Relaxed structures: Ta2CrB6

One point defect at a time was put into Ta2CrB6: Cr vacancy; Cr-on-Ta antisite. The perfect cell has 36 atoms. Its lattice was held, and the atoms relaxed.

Ta2CrB6 (P6/mmm), spin-polarized, relaxed in PBEsol (our DFT code):
{"group": "P6/mmm", "cell": {"a": 3.065, "c": 9.452}, "sites": [["B", "2d", "1/3", "2/3", 0.5], ["B", "4h", "1/3", "2/3", 0.1518], ["Cr", "1a", 0, 0, 0], ["Ta", "2e", 0, 0, 0.3271]]}

A neutral Cr vacancy in Ta2CrB6 (P6/mmm), 36-atom cell, spin-polarized, relaxed in PBEsol (our DFT code):
{"group": "P6/mmm", "cell": {"a": 6.13, "c": 9.452}, "sites": [["B", "2d", "1/3", "2/3", 0.5], ["B", "4h", "1/3", "2/3", 0.1509], ["B", "6m", 0.1668, 0.3336, 0.5], ["B", "12o", 0.1653, 0.3306, 0.1467], ["Cr", "3f", 0, 0.5, 0], ["Ta", "2e", 0, 0, 0.3222], ["Ta", "6i", 0, 0.5, 0.3245]]}

A neutral Cr vacancy in Ta2CrB6 (P6/mmm), 36-atom cell, spin-polarized, relaxed in r2SCAN (VASP) (doubtful):
{"group": "P6/mmm", "cell": {"a": 6.139, "c": 9.688}, "sites": [["B", "2d", "1/3", "2/3", 0.5], ["B", "4h", "1/3", "2/3", 0.1563], ["B", "6m", 0.1662, 0.3324, 0.5], ["B", "12o", 0.1662, 0.3323, 0.1524], ["Cr", "3f", 0, 0.5, 0], ["Ta", "2e", 0, 0, 0.3249], ["Ta", "6i", 0, 0.5, 0.3307]]}
